Relaxed point defects in Pd5AuGe (P4/mmm)

Each is one defect in a periodic cell, named by the atoms that it adds and removes. Nearby atoms may have rearranged, and its site needn't be the most stable one. Unless it was free, the lattice is the bulk crystal's, which may come from another functional.

One interstitial B atom (Au2BGe2Pd10), relaxed in r2SCAN with the lattice free:
15
Lattice="-4.0447 -4.0689 0 -8.0895 0 0.0001 20.2235 0 -7.0589" pbc="T T T"
Pd 8.13 -4.026 -7.012
Pd 12.174 -4.032 -7.012
Au 10.286 -1.995 -7.012
Au 14.063 -1.995 -7.012
B 16.219 -1.995 -7.012
Pd 2.063 -4.029 -4.937
Pd 6.107 -4.029 -4.937
Pd 4.085 -1.995 -4.932
Pd 8.13 -1.995 -4.919
Ge 0.04 -4.029 -3.482
Ge 4.085 -4.029 -3.482
Pd -6.027 -4.029 -2.028
Pd -1.982 -4.029 -2.028
Pd -4.004 -1.995 -2.045
Pd 0.04 -1.995 -2.033
